Relaxed structures from a DFT study of Co on Ga's site in GaAs (F-43m)

They can include metastable forms and reference structures, such as a clean host or a free molecule. Learned potentials proposed many of the starting structures, and made any amorphous part.

A periodic cell (As128CoGa127, charge -1, net moment 3 μB), relaxed in HSE06:
256
Lattice="-11.3671 11.3671 11.3671 11.3671 -11.3671 11.3671 11.3671 11.3671 -11.3671" pbc="T T T"
Ga 11.397 8.54 -8.54
Ga 8.54 11.397 -8.54
As 7.108 7.108 -7.108
As 12.787 7.101 -7.101
As 9.948 9.948 -7.118
As 7.101 12.787 -7.101
Ga 5.687 5.688 -5.688
Ga 11.371 5.683 -5.683
Ga 8.533 8.534 -5.694
Ga 5.682 11.371 -5.683
As 7.106 4.265 -4.265
As 12.788 4.26 -4.26
As 4.264 7.106 -4.265
As 9.946 7.106 -4.266
As 7.106 9.947 -4.266
As 4.26 12.789 -4.26
Ga 5.681 2.845 -2.845
Ga 11.368 2.84 -2.84
Ga 17.061 2.833 -2.833
Ga 2.844 5.681 -2.845
Ga 8.527 5.686 -2.845
Ga 14.212 5.681 -2.84
Ga 5.686 8.527 -2.845
Ga 11.369 8.526 -2.846
Ga 2.84 11.368 -2.84
Ga 8.526 11.369 -2.846
Ga 5.681 14.212 -2.84
Ga 2.833 17.061 -2.833
As 1.4 1.401 -1.401
As 7.099 1.421 -1.421
As 12.789 1.42 -1.42
As 18.484 1.419 -1.419
As 4.266 4.266 -1.42
As 9.945 4.263 -1.421
As 15.633 4.261 -1.42
As 1.42 7.1 -1.421
As 7.107 7.107 -1.422
As 12.788 7.104 -1.422
As 4.262 9.946 -1.421
As 9.947 9.947 -1.423
As 1.42 12.79 -1.42
As 7.104 12.788 -1.422
As 4.26 15.633 -1.42
As 1.419 18.485 -1.419
Co 0 0 0
Ga 5.67 0 0
Ga 11.367 0 0
Ga 17.064 0 0
Ga 2.827 2.827 -0.03
Ga 8.521 2.841 -0.002
Ga 14.212 2.841 0.002
Ga 0 5.67 0
Ga 5.684 5.684 -0.004
Ga 11.367 5.684 0
Ga 2.841 8.521 -0.002
Ga 8.527 8.527 -0.001
Ga 0 11.367 0
Ga 5.683 11.367 0
Ga 2.841 14.213 0.002
Ga 0 17.064 0
As 1.401 -1.401 1.401
As 7.099 -1.42 1.42
As 12.789 -1.42 1.42
As 18.485 -1.419 1.419
As -1.401 1.401 1.401
As 4.249 1.419 1.419
As 9.944 1.42 1.42
As 15.634 1.42 1.42
As 1.418 4.249 1.419
As 7.101 4.261 1.42
As 12.788 4.263 1.421
As -1.421 7.1 1.42
As 4.26 7.101 1.42
As 9.946 7.104 1.421
As 1.42 9.944 1.42
As 7.104 9.946 1.421
As -1.42 12.79 1.42
As 4.262 12.789 1.421
As 1.42 15.634 1.42
As -1.419 18.485 1.419
Ga 5.681 -2.845 2.844
Ga 11.368 -2.84 2.84
Ga 17.061 -2.833 2.833
Ga 2.826 -0.03 2.827
Ga 8.521 -0.002 2.841
Ga 14.212 0.002 2.841
Ga -0.03 2.827 2.827
Ga 5.673 2.833 2.833
Ga 11.366 2.84 2.84
Ga 17.053 2.844 2.844
Ga -2.845 5.681 2.844
Ga 2.833 5.673 2.833
Ga 8.522 5.681 2.84
Ga 14.207 5.686 2.845
Ga -0.002 8.521 2.841
Ga 5.681 8.522 2.84
Ga 11.365 8.526 2.846
Ga -2.841 11.368 2.84
Ga 2.84 11.366 2.84
Ga 8.526 11.365 2.846
Ga 0.002 14.213 2.841
Ga 5.686 14.207 2.845
Ga -2.834 17.061 2.833
Ga 2.844 17.053 2.844
As 1.418 1.419 4.249
As 7.106 -4.264 4.264
As 12.788 -4.26 4.26
As 4.266 -1.42 4.266
As 9.945 -1.421 4.263
As 15.633 -1.42 4.261
As 7.101 1.42 4.261
As 12.788 1.421 4.263
As -1.42 4.266 4.266
As 4.259 4.259 4.259
As 9.945 4.26 4.26
As 15.628 4.265 4.264
As -4.265 7.106 4.264
As 1.42 7.101 4.261
As 7.102 7.103 4.261
As 12.787 7.106 4.266
As -1.421 9.946 4.263
As 4.26 9.945 4.26
As 9.946 9.947 4.267
As -4.26 12.789 4.26
As 1.421 12.789 4.262
As 7.106 12.787 4.266
As -1.421 15.633 4.261
As 4.264 15.628 4.264
Ga 5.687 -5.688 5.688
Ga 11.371 -5.683 5.683
Ga 2.844 -2.844 5.681
Ga 8.527 -2.845 5.686
Ga 14.212 -2.84 5.681
Ga 0 0 5.67
Ga 5.684 -0.004 5.684
Ga 11.367 0 5.683
Ga -2.845 2.845 5.681
Ga 2.833 2.833 5.673
Ga 8.522 2.84 5.681
Ga 14.207 2.845 5.686
Ga -5.688 5.688 5.688
Ga -0.004 5.684 5.684
Ga 5.679 5.679 5.679
Ga 11.363 5.683 5.683
Ga -2.845 8.527 5.686
Ga 2.84 8.522 5.681
Ga 8.522 8.523 5.686
Ga -5.683 11.371 5.683
Ga 0 11.367 5.683
Ga 5.682 11.363 5.683
Ga -2.84 14.212 5.681
Ga 2.844 14.207 5.686
As 7.107 -7.108 7.108
As 12.787 -7.101 7.101
As 4.264 -4.265 7.106
As 9.946 -4.266 7.106
As 1.42 -1.42 7.1
As 7.107 -1.422 7.107
As 12.788 -1.421 7.104
As -1.421 1.421 7.1
As 4.26 1.42 7.101
As 9.946 1.421 7.104
As -4.265 4.265 7.106
As 1.42 4.261 7.101
As 7.102 4.261 7.102
As 12.787 4.266 7.106
As -7.108 7.108 7.108
As -1.422 7.107 7.107
As 4.261 7.103 7.102
As 9.947 7.101 7.101
As -4.266 9.947 7.106
As 1.421 9.946 7.104
As 7.1 9.947 7.101
As -7.101 12.787 7.101
As -1.422 12.788 7.104
As 4.265 12.787 7.106
Ga 11.397 -8.54 8.54
Ga 8.533 -5.694 8.534
Ga 5.686 -2.845 8.527
Ga 11.369 -2.846 8.526
Ga 2.841 -0.002 8.521
Ga 8.527 -0.001 8.527
Ga -0.002 2.841 8.521
Ga 5.681 2.84 8.522
Ga 11.365 2.846 8.526
Ga -2.845 5.686 8.527
Ga 2.84 5.681 8.522
Ga 8.522 5.686 8.522
Ga -5.694 8.534 8.534
Ga -0.001 8.527 8.527
Ga 5.686 8.523 8.522
Ga 11.337 8.54 8.54
Ga 8.54 11.337 8.54
Ga -8.541 11.397 8.54
Ga -2.846 11.369 8.526
Ga 2.845 11.365 8.526
As 9.948 -7.118 9.948
As 7.106 -4.266 9.947
As 4.262 -1.421 9.946
As 9.947 -1.423 9.947
As 1.42 1.42 9.944
As 7.104 1.421 9.946
As -1.421 4.263 9.946
As 4.26 4.26 9.945
As 9.946 4.267 9.946
As -4.266 7.106 9.947
As 1.421 7.104 9.946
As 7.1 7.101 9.947
As -7.118 9.948 9.948
As -1.423 9.947 9.947
As 4.267 9.947 9.946
As 9.966 9.966 9.966
Ga 8.54 8.54 11.337
Ga 8.54 -8.54 11.397
Ga 5.682 -5.683 11.371
Ga 2.84 -2.84 11.368
Ga 8.526 -2.846 11.369
Ga 0 0 11.367
Ga 5.683 0 11.367
Ga -2.841 2.84 11.368
Ga 2.84 2.84 11.366
Ga 8.526 2.846 11.365
Ga -5.683 5.683 11.371
Ga 0 5.684 11.367
Ga 5.682 5.683 11.363
Ga -8.54 8.54 11.397
Ga -2.846 8.526 11.369
Ga 2.845 8.526 11.365
As 7.1 -7.101 12.787
As 4.26 -4.26 12.789
As 1.42 -1.42 12.79
As 7.104 -1.421 12.788
As -1.42 1.42 12.79
As 4.262 1.421 12.788
As -4.26 4.26 12.789
As 1.421 4.263 12.788
As 7.106 4.266 12.787
As -7.101 7.101 12.787
As -1.422 7.104 12.788
As 4.265 7.106 12.787
Ga 5.681 -2.84 14.212
Ga 2.841 0.002 14.213
Ga 0.002 2.841 14.213
Ga 5.686 2.845 14.207
Ga -2.84 5.681 14.212
Ga 2.844 5.686 14.207
As 4.26 -1.42 15.633
As 1.42 1.42 15.634
As -1.421 4.261 15.633
As 4.264 4.265 15.628
Ga 2.833 -2.833 17.061
Ga 0 0 17.064
Ga -2.834 2.833 17.061
Ga 2.844 2.845 17.053
As 1.418 -1.419 18.485
As -1.419 1.419 18.485

A periodic cell (As128CoGa127, charge -1, net moment 3 μB), relaxed in DD-r2SCAN (8.6% exact exchange):
256
Lattice="-11.3152 11.3152 11.3152 11.3152 -11.3152 11.3152 11.3152 11.3152 -11.3152" pbc="T T T"
Ga 11.343 8.504 -8.504
Ga 8.503 11.344 -8.504
As 7.075 7.075 -7.075
As 12.728 7.07 -7.07
As 9.902 9.903 -7.085
As 7.07 12.728 -7.07
Ga 5.661 5.662 -5.661
Ga 11.319 5.658 -5.658
Ga 8.494 8.495 -5.668
Ga 5.657 11.319 -5.658
As 7.073 4.245 -4.244
As 12.73 4.241 -4.241
As 4.244 7.073 -4.244
As 9.901 7.074 -4.246
As 7.073 9.901 -4.246
As 4.241 12.73 -4.241
Ga 5.654 2.831 -2.831
Ga 11.316 2.827 -2.827
Ga 16.983 2.82 -2.82
Ga 2.831 5.654 -2.831
Ga 8.488 5.66 -2.831
Ga 14.146 5.655 -2.827
Ga 5.659 8.488 -2.831
Ga 11.317 8.487 -2.832
Ga 2.827 11.316 -2.827
Ga 8.487 11.317 -2.832
Ga 5.655 14.147 -2.827
Ga 2.82 16.983 -2.82
As 1.385 1.386 -1.386
As 7.067 1.414 -1.414
As 12.731 1.413 -1.413
As 18.4 1.412 -1.412
As 4.244 4.245 -1.413
As 9.9 4.243 -1.414
As 15.561 4.241 -1.413
As 1.413 7.067 -1.414
As 7.073 7.074 -1.415
As 12.729 7.072 -1.415
As 4.243 9.9 -1.414
As 9.901 9.902 -1.416
As 1.413 12.731 -1.413
As 7.071 12.73 -1.415
As 4.241 15.561 -1.413
As 1.412 18.4 -1.412
Co -0.001 0 0
Ga 5.644 0 0
Ga 11.315 0 0
Ga 16.985 0 0
Ga 2.81 2.811 -0.029
Ga 8.482 2.828 -0.002
Ga 14.147 2.828 0.002
Ga -0.001 5.644 0
Ga 5.657 5.657 -0.004
Ga 11.315 5.658 0
Ga 2.827 8.482 -0.002
Ga 8.487 8.488 -0.001
Ga -0.001 11.315 0
Ga 5.657 11.315 0
Ga 2.827 14.148 0.002
Ga -0.001 16.986 0
As 1.385 -1.386 1.386
As 7.067 -1.414 1.414
As 12.731 -1.414 1.414
As 18.4 -1.412 1.413
As -1.386 1.386 1.386
As 4.229 1.412 1.413
As 9.898 1.413 1.414
As 15.562 1.414 1.414
As 1.412 4.23 1.413
As 7.068 4.241 1.414
As 12.73 4.243 1.415
As -1.415 7.067 1.414
As 4.241 7.069 1.414
As 9.9 7.072 1.415
As 1.413 9.899 1.414
As 7.071 9.9 1.415
As -1.414 12.731 1.414
As 4.243 12.73 1.415
As 1.413 15.563 1.414
As -1.413 18.4 1.413
Ga 5.654 -2.831 2.832
Ga 11.316 -2.828 2.828
Ga 16.982 -2.821 2.821
Ga 2.81 -0.029 2.812
Ga 8.482 -0.002 2.828
Ga 14.147 0.002 2.828
Ga -0.03 2.811 2.811
Ga 5.647 2.82 2.821
Ga 11.314 2.827 2.828
Ga 16.975 2.831 2.832
Ga 2.82 5.647 2.821
Ga -2.832 5.654 2.832
Ga 8.483 5.655 2.827
Ga 14.142 5.66 2.832
Ga -0.003 8.482 2.828
Ga 5.655 8.483 2.827
Ga 11.313 8.487 2.833
Ga -2.828 11.316 2.828
Ga 2.827 11.314 2.828
Ga 8.487 11.313 2.833
Ga 0.001 14.148 2.828
Ga 5.659 14.142 2.832
Ga -2.821 16.983 2.821
Ga 2.831 16.976 2.832
As 7.073 -4.245 4.245
As 12.73 -4.241 4.242
As 4.244 -1.413 4.245
As 9.9 -1.415 4.243
As 15.561 -1.414 4.242
As 1.412 1.412 4.23
As 7.068 1.414 4.242
As 12.73 1.415 4.244
As -1.414 4.245 4.245
As 4.239 4.24 4.24
As 9.899 4.241 4.242
As 15.556 4.245 4.245
As -4.245 7.073 4.245
As 1.413 7.069 4.242
As 7.07 7.07 4.242
As 12.728 7.074 4.247
As -1.415 9.9 4.244
As 4.241 9.9 4.242
As 9.901 9.901 4.248
As -4.242 12.73 4.242
As 1.414 12.73 4.244
As 7.073 12.729 4.247
As -1.414 15.561 4.242
As 4.244 15.557 4.245
Ga -0.001 0 5.645
Ga 2.82 2.82 5.648
Ga 5.661 -5.662 5.662
Ga 11.319 -5.658 5.658
Ga 2.831 -2.831 5.655
Ga 8.488 -2.832 5.66
Ga 14.146 -2.827 5.656
Ga 5.657 -0.004 5.658
Ga 11.315 0 5.658
Ga -2.832 2.831 5.655
Ga 8.483 2.827 5.656
Ga 14.142 2.832 5.66
Ga -5.662 5.662 5.662
Ga -0.005 5.657 5.658
Ga 5.653 5.654 5.654
Ga 11.311 5.658 5.658
Ga -2.832 8.488 5.66
Ga 2.826 8.483 5.656
Ga 8.483 8.484 5.661
Ga -5.659 11.319 5.658
Ga -0.001 11.315 5.658
Ga 5.657 11.311 5.658
Ga -2.828 14.147 5.656
Ga 2.831 14.142 5.66
As 7.075 -7.075 7.076
As 12.728 -7.07 7.071
As 4.244 -4.245 7.074
As 9.901 -4.246 7.074
As 1.413 -1.414 7.068
As 7.073 -1.415 7.074
As 12.729 -1.415 7.072
As -1.415 1.414 7.068
As 4.241 1.414 7.069
As 9.9 1.415 7.072
As -4.245 4.245 7.074
As 1.413 4.241 7.069
As 7.07 4.242 7.071
As 12.728 4.246 7.074
As -7.076 7.075 7.076
As -1.416 7.074 7.074
As 4.241 7.07 7.071
As 9.901 7.07 7.071
As -4.247 9.901 7.074
As 1.414 9.9 7.072
As 7.07 9.902 7.071
As -7.071 12.728 7.071
As -1.416 12.73 7.072
As 4.246 12.729 7.074
Ga 11.343 -8.504 8.505
Ga 8.494 -5.668 8.495
Ga 5.659 -2.832 8.488
Ga 11.317 -2.833 8.488
Ga 2.827 -0.002 8.483
Ga 8.487 -0.001 8.488
Ga -0.003 2.828 8.483
Ga 5.655 2.827 8.484
Ga 11.313 2.833 8.488
Ga -2.832 5.66 8.489
Ga 2.826 5.655 8.484
Ga 8.483 5.661 8.484
Ga -5.669 8.495 8.495
Ga -0.002 8.488 8.488
Ga 5.66 8.484 8.484
Ga 11.285 8.504 8.504
Ga -8.505 11.344 8.504
Ga -2.833 11.317 8.488
Ga 2.832 11.313 8.488
Ga 8.503 11.286 8.505
As 9.902 -7.085 9.903
As 7.073 -4.246 9.902
As 4.243 -1.415 9.901
As 9.901 -1.416 9.902
As 1.413 1.413 9.899
As 7.071 1.415 9.901
As -1.415 4.243 9.901
As 4.241 4.241 9.9
As 9.901 4.248 9.902
As -4.247 7.074 9.902
As 1.414 7.072 9.901
As 7.07 7.07 9.902
As -7.086 9.903 9.903
As -1.417 9.902 9.902
As 4.247 9.901 9.901
As 9.929 9.929 9.93
Ga 8.504 -8.504 11.345
Ga 5.657 -5.658 11.32
Ga 2.827 -2.828 11.317
Ga 8.487 -2.833 11.318
Ga -0.001 0 11.316
Ga 5.657 0 11.316
Ga -2.828 2.827 11.317
Ga 2.827 2.827 11.315
Ga 8.487 2.832 11.314
Ga -5.659 5.658 11.32
Ga -0.001 5.658 11.315
Ga 5.657 5.658 11.312
Ga -8.505 8.504 11.345
Ga -2.833 8.487 11.317
Ga 2.832 8.487 11.314
Ga 8.503 8.504 11.287
As 7.07 -7.07 12.729
As 4.241 -4.241 12.731
As 1.413 -1.414 12.732
As 7.071 -1.415 12.73
As -1.414 1.413 12.732
As 4.243 1.415 12.731
As -4.242 4.241 12.731
As 1.414 4.243 12.73
As 7.073 4.246 12.729
As -7.071 7.07 12.729
As -1.416 7.072 12.73
As 4.246 7.074 12.729
Ga 5.655 -2.827 14.147
Ga 2.827 0.002 14.148
Ga 0.001 2.828 14.148
Ga 5.659 2.832 14.143
Ga -2.828 5.655 14.147
Ga 2.831 5.66 14.143
As 4.241 -1.414 15.562
As 1.413 1.414 15.563
As -1.414 4.241 15.562
As 4.244 4.245 15.557
Ga 2.82 -2.82 16.984
Ga -0.001 0 16.987
Ga -2.821 2.82 16.984
Ga 2.831 2.831 16.976
As 1.412 -1.412 18.401
As -1.413 1.412 18.401

A periodic cell (As128CoGa127, charge -1, net moment 3 μB), relaxed in r2SCAN:
256
Lattice="-11.3358 11.3358 11.3358 11.3358 -11.3358 11.3358 11.3358 11.3358 -11.3358" pbc="T T T"
Ga 11.363 8.524 -8.524
Ga 8.522 11.365 -8.524
As 7.087 7.089 -7.088
As 12.749 7.086 -7.086
As 9.919 9.921 -7.099
Ga 5.671 5.672 -5.671
Ga 11.338 5.67 -5.669
Ga 8.509 8.511 -5.678
Ga 14.17 8.499 -5.672
Ga 5.668 11.34 -5.669
As 7.085 4.252 -4.251
As 4.251 7.086 -4.252
As 9.918 7.087 -4.254
As 7.085 9.92 -4.254
As 12.752 4.25 -4.249
As 4.248 12.753 -4.249
Ga 5.663 2.836 -2.835
Ga 11.335 2.833 -2.832
Ga 17.013 2.825 -2.826
Ga 2.835 5.664 -2.836
Ga 8.502 5.67 -2.836
Ga 14.171 5.665 -2.832
Ga 5.669 8.503 -2.836
Ga 11.336 8.503 -2.838
Ga 2.832 11.336 -2.832
Ga 8.502 11.338 -2.838
Ga 5.664 14.173 -2.832
Ga 2.825 17.014 -2.825
As 1.374 1.374 -1.375
As 7.079 1.416 -1.415
As 12.753 1.416 -1.415
As 18.433 1.414 -1.415
As 4.249 4.249 -1.415
As 15.589 4.249 -1.417
As 9.917 4.251 -1.416
As 1.415 7.08 -1.416
As 7.085 7.085 -1.417
As 12.752 7.085 -1.417
As 4.25 9.918 -1.417
As 9.918 9.92 -1.418
As 1.415 12.754 -1.415
As 7.084 12.753 -1.417
As 4.248 15.589 -1.416
As 1.413 18.434 -1.414
Co -0.002 0 0
Ga 5.652 -0.001 0.001
Ga 11.334 0 0.002
Ga 17.016 0 0
Ga 2.811 2.811 -0.029
Ga 8.496 2.832 -0.001
Ga 14.172 2.833 0.003
Ga -0.001 5.653 0
Ga 5.665 5.665 -0.003
Ga 11.335 5.668 0.001
Ga 2.832 8.497 -0.002
Ga 8.502 8.502 0
Ga -0.001 11.335 0.001
Ga 5.667 11.335 0
Ga 2.832 14.173 0.003
Ga -0.001 17.017 0.001
As 1.373 -1.375 1.375
As 7.078 -1.417 1.418
As 12.752 -1.416 1.418
As 18.433 -1.415 1.415
As 4.236 1.414 1.416
As 9.915 1.417 1.418
As 15.59 1.417 1.417
As 21.295 1.375 1.375
As 1.414 4.237 1.415
As 7.08 4.249 1.418
As 12.752 4.251 1.418
As -1.417 7.08 1.416
As 4.248 7.081 1.417
As 9.918 7.085 1.418
As 1.416 9.916 1.417
As 7.084 9.918 1.418
As -1.417 12.754 1.418
As 4.251 12.752 1.418
As 1.415 15.591 1.417
As -1.417 18.434 1.415
As 4.248 18.421 1.416
Ga 5.662 -2.837 2.837
Ga 11.334 -2.832 2.834
Ga 17.013 -2.825 2.827
Ga 2.811 -0.029 2.813
Ga 8.496 -0.002 2.835
Ga 14.172 0.003 2.834
Ga -0.03 2.812 2.811
Ga 5.656 2.825 2.826
Ga 11.333 2.834 2.835
Ga 17.006 2.837 2.836
Ga -2.838 5.664 2.836
Ga 2.825 5.656 2.826
Ga 8.498 5.666 2.833
Ga 14.167 5.671 2.837
Ga -0.003 8.497 2.833
Ga 5.666 8.498 2.833
Ga 11.334 8.503 2.838
Ga -2.833 11.336 2.834
Ga 2.833 11.334 2.834
Ga 8.503 11.334 2.838
Ga 0.001 14.173 2.835
Ga 5.67 14.168 2.837
Ga -2.827 17.014 2.827
Ga 2.835 17.007 2.837
As 1.413 1.415 4.237
As 18.42 1.416 4.25
As -1.417 4.25 4.249
As 4.246 4.247 4.249
As 1.416 7.081 4.249
As 7.084 -4.253 4.253
As 12.752 -4.249 4.251
As 4.248 -1.416 4.251
As 9.916 -1.417 4.253
As 15.588 -1.416 4.25
As 7.079 1.417 4.251
As 12.751 1.418 4.253
As 9.917 4.25 4.252
As 15.584 4.252 4.252
As -4.254 7.086 4.252
As 7.083 7.083 4.251
As 12.752 7.087 4.255
As -1.417 9.917 4.252
As 4.25 9.917 4.251
As 9.919 9.919 4.256
As -4.25 12.753 4.251
As 1.417 12.752 4.253
As 7.087 12.752 4.254
As -1.417 15.59 4.25
As 4.251 15.585 4.253
Ga 5.67 -5.672 5.672
Ga 11.338 -5.67 5.67
Ga 8.501 -2.837 5.671
Ga 14.171 -2.832 5.667
Ga -0.002 0 5.654
Ga 5.664 -0.004 5.667
Ga 11.334 0.001 5.67
Ga -2.838 2.836 5.663
Ga 2.823 2.826 5.658
Ga 8.497 2.833 5.667
Ga 14.167 2.837 5.671
Ga -5.673 5.672 5.672
Ga -0.005 5.666 5.666
Ga 5.663 5.664 5.665
Ga 11.331 5.67 5.671
Ga -2.838 8.503 5.67
Ga 2.832 8.498 5.666
Ga 8.499 8.499 5.672
Ga -5.67 11.34 5.67
Ga 0 11.335 5.669
Ga 5.67 11.331 5.67
Ga -2.833 14.173 5.667
Ga 2.836 14.168 5.671
As 7.087 -7.089 7.088
As 12.75 -7.086 7.086
As 4.25 -4.253 7.086
As 9.918 -4.254 7.087
As 1.415 -1.416 7.08
As 7.084 -1.417 7.087
As 12.751 -1.417 7.086
As -1.418 1.417 7.08
As 4.247 1.417 7.082
As 9.917 1.418 7.087
As 1.415 4.25 7.082
As -4.254 4.252 7.086
As 7.082 4.25 7.085
As 12.751 4.254 7.088
As -7.089 7.088 7.088
As -1.419 7.086 7.086
As 4.249 7.083 7.085
As 9.919 7.086 7.087
As -4.255 9.919 7.087
As 1.417 9.917 7.086
As 7.086 9.92 7.087
As -7.086 12.751 7.087
As -1.418 12.752 7.086
As 4.253 12.751 7.087
Ga 11.364 -8.524 8.523
Ga 8.509 -5.679 8.51
Ga 5.668 -2.837 8.504
Ga 11.336 -2.838 8.504
Ga 2.831 -0.001 8.498
Ga 8.501 -0.001 8.504
Ga -0.004 2.834 8.498
Ga 5.664 2.833 8.5
Ga 11.332 2.838 8.505
Ga -2.838 5.67 8.503
Ga 2.831 5.666 8.5
Ga 8.498 5.672 8.501
Ga -5.68 8.51 8.511
Ga -0.002 8.503 8.503
Ga 5.671 8.5 8.501
Ga 11.306 8.523 8.524
Ga -2.839 11.337 8.504
Ga 2.836 11.334 8.504
Ga 8.523 11.307 8.524
Ga -8.524 11.364 8.523
As 9.92 -7.099 9.92
As 7.086 -4.254 9.919
As 4.25 -1.416 9.918
As 9.918 -1.418 9.921
As 1.415 1.418 9.917
As 7.083 1.418 9.92
As -1.418 4.252 9.918
As 4.249 4.251 9.92
As 9.918 4.256 9.921
As -4.256 7.087 9.92
As 1.416 7.086 9.919
As 7.084 7.086 9.921
As -7.1 9.921 9.922
As -1.42 9.919 9.921
As 4.254 9.919 9.92
As 9.959 9.96 9.961
Ga 5.669 -5.67 11.339
Ga 2.833 -2.833 11.337
Ga 8.502 -2.838 11.338
Ga -0.001 0.001 11.336
Ga 5.667 0 11.337
Ga -2.834 2.834 11.337
Ga 2.832 2.834 11.336
Ga 8.502 2.838 11.336
Ga -5.671 5.67 11.34
Ga -0.001 5.669 11.336
Ga 5.668 5.671 11.334
Ga -2.84 8.503 11.339
Ga 2.836 8.504 11.335
Ga 8.522 8.523 11.307
Ga 8.522 -8.524 11.364
Ga -8.525 8.523 11.365
As 7.085 -7.086 12.751
As 4.249 -4.25 12.753
As 1.416 -1.416 12.754
As 7.084 -1.417 12.753
As -1.417 1.417 12.754
As 4.25 1.418 12.754
As -4.251 4.25 12.754
As 1.416 4.252 12.754
As 7.086 4.254 12.754
As -1.419 7.086 12.754
As 4.252 7.088 12.754
Ga 5.665 -2.832 14.173
Ga 2.832 0.003 14.174
Ga 0.001 2.833 14.173
Ga 5.669 2.837 14.17
Ga -2.834 5.666 14.173
Ga 2.836 5.671 14.17
As 4.249 -1.416 15.59
As 1.416 1.417 15.592
As -1.417 4.249 15.59
As 4.251 4.253 15.587
Ga 2.825 -2.825 17.014
Ga 0 0 17.018
Ga -2.826 2.825 17.014
Ga 2.835 2.836 17.008
As 1.414 -1.415 18.435
As -1.416 1.414 18.434
